Relaxed surfaces of AcSAs (Pnma)

Miller indices refer to the conventional cell with roughly a = 5.9 Å, b = 5.9 Å, c = 18.1 Å. A slab's termination, or an adsorbate's site, needn't be the most stable one. Unless it was free, the lattice is the bulk crystal's, which may come from another functional.

A (001) slab (8 Ac, 8 As and 8 S atoms), relaxed in r2SCAN+rVV10:
24
Lattice="5.885 0 0 0 5.9184 0 0 0 31.689" pbc="T T F"
S 1.471 0.059 7.881
S 4.414 3.017 7.933
Ac 4.414 0.067 8.583
Ac 1.471 3.023 8.783
As 3.157 4.709 11.277
As 5.671 4.709 11.277
As 0.211 1.228 11.359
As 2.732 1.228 11.359
Ac 4.414 2.887 13.894
Ac 1.471 5.836 14.037
S 1.471 2.895 14.623
S 4.414 5.853 14.735
S 4.414 2.894 16.954
S 1.471 5.854 17.066
Ac 1.471 2.876 17.652
Ac 4.414 5.846 17.795
As 0.211 4.187 20.33
As 2.732 4.187 20.33
As 3.157 1.75 20.412
As 5.671 1.75 20.412
Ac 1.471 0.064 22.906
Ac 4.414 3.026 23.106
S 4.414 0.057 23.755
S 1.471 3.018 23.808

A (101) slab (16 Ac, 16 As and 16 S atoms), relaxed in r2SCAN+rVV10:
48
Lattice="5.885 0 0 0 19.0514 0 0 0 25.6073" pbc="T T F"
S 1.471 13.162 8.061
S 4.414 3.666 8.183
Ac 4.414 13.772 8.196
Ac 1.471 4.298 8.318
As 3.156 7.272 8.848
As 5.671 7.272 8.848
As 3.163 16.858 8.837
As 5.665 16.858 8.837
S 4.414 10.964 8.87
S 1.471 1.498 9.013
Ac 1.471 10.256 9.021
Ac 4.414 0.797 9.169
Ac 1.471 14.633 10.782
Ac 4.414 5.167 10.941
As 0.215 8.1 11.119
As 2.728 8.1 11.119
S 4.414 13.934 11.061
S 1.471 4.473 11.186
As 0.205 17.559 11.157
As 2.737 17.559 11.157
S 1.471 11.699 11.647
S 4.414 2.226 11.779
Ac 4.414 10.973 11.896
Ac 1.471 1.509 12.035
Ac 4.414 15.704 13.573
Ac 1.471 6.239 13.712
S 1.471 14.987 13.828
S 4.414 5.514 13.961
S 4.414 12.74 14.422
S 1.471 3.279 14.546
As 3.158 9.113 14.489
As 5.67 9.113 14.489
As 3.148 18.705 14.451
As 5.68 18.705 14.451
Ac 1.471 12.046 14.666
Ac 4.414 2.58 14.825
Ac 1.471 16.416 16.438
Ac 4.414 6.957 16.586
S 4.414 15.715 16.595
S 1.471 6.249 16.737
As 0.22 0.355 16.77
As 2.722 0.355 16.77
As 0.214 9.941 16.759
As 2.729 9.941 16.759
Ac 4.414 12.915 17.289
Ac 1.471 3.441 17.411
S 1.471 13.547 17.425
S 4.414 4.051 17.546

A (100) slab (16 Ac, 16 As and 16 S atoms), relaxed in r2SCAN+rVV10:
48
Lattice="5.885 0 0 0 18.1088 0 0 0 27.125" pbc="T T F"
As 3.16 9.045 8.007
As 5.668 9.045 8.007
Ac 1.471 11.715 9.007
S 1.471 14.855 8.97
S 4.414 3.271 9.102
S 4.414 12.496 9.089
S 1.471 5.61 9.236
Ac 4.414 6.373 9.169
Ac 4.414 15.325 9.255
Ac 1.471 2.777 9.391
As 0.206 9.088 10.418
As 2.736 9.088 10.418
As 3.159 0.038 10.821
As 5.669 0.038 10.821
Ac 4.414 11.582 11.958
S 1.471 12.358 11.978
Ac 1.471 15.381 12.019
S 4.414 5.747 12.122
Ac 1.471 6.514 12.106
S 4.414 14.679 12.055
Ac 4.414 2.718 12.19
S 1.471 3.417 12.194
As 0.21 18.072 13.258
As 2.733 18.072 13.258
As 3.152 9.018 13.867
As 5.676 9.018 13.867
Ac 1.471 11.773 14.935
S 4.414 12.471 14.931
S 1.471 14.802 15.003
Ac 4.414 15.569 15.019
S 4.414 3.303 15.147
S 1.471 5.625 15.07
Ac 4.414 6.327 15.106
Ac 1.471 2.528 15.167
As 0.216 9.092 16.304
As 2.726 9.092 16.304
As 3.149 0.033 16.707
As 5.679 0.033 16.707
Ac 4.414 11.831 17.734
Ac 1.471 6.271 17.87
S 4.414 14.664 17.889
S 1.471 3.442 18.036
S 1.471 12.326 18.022
Ac 1.471 15.428 17.956
Ac 4.414 2.66 18.118
S 4.414 5.8 18.155
As 0.217 18.099 19.118
As 2.725 18.099 19.118

A (001) slab (16 Ac, 16 As and 16 S atoms), relaxed in r2SCAN+rVV10 with the first 24 atoms held:
48
Lattice="5.885 0 0 0 5.9184 0 0 0 49.7978" pbc="T T F"
S 4.414 2.884 16.954
S 1.471 5.844 17.065
Ac 1.471 2.867 17.652
Ac 4.414 5.836 17.795
As 0.217 4.183 20.335
As 2.725 4.183 20.335
As 3.16 1.735 20.408
As 5.668 1.735 20.408
Ac 1.471 0.083 22.948
Ac 4.414 3.052 23.092
S 4.414 0.074 23.678
S 1.471 3.034 23.789
S 1.471 0.075 26.009
S 4.414 3.034 26.12
Ac 4.414 0.092 26.706
Ac 1.471 3.042 26.85
As 3.16 4.695 29.39
As 5.668 4.695 29.39
As 0.217 1.224 29.463
As 2.725 1.224 29.463
Ac 4.414 2.877 32.003
Ac 1.471 5.826 32.146
S 1.471 2.885 32.732
S 4.414 5.844 32.843
S 1.471 0.059 7.881
S 4.414 3.017 7.933
Ac 4.414 0.067 8.583
Ac 1.471 3.023 8.783
As 3.157 4.709 11.277
As 5.671 4.709 11.277
As 0.211 1.228 11.359
As 2.732 1.228 11.359
Ac 4.414 2.887 13.894
Ac 1.471 5.836 14.037
S 1.471 2.895 14.623
S 4.414 5.853 14.735
S 4.414 2.894 35.063
S 1.471 5.854 35.174
Ac 1.471 2.876 35.761
Ac 4.414 5.846 35.904
As 0.211 4.187 38.439
As 2.732 4.187 38.439
As 3.157 1.75 38.521
As 5.671 1.75 38.521
Ac 1.471 0.064 41.015
Ac 4.414 3.026 41.215
S 4.414 0.057 41.864
S 1.471 3.018 41.917
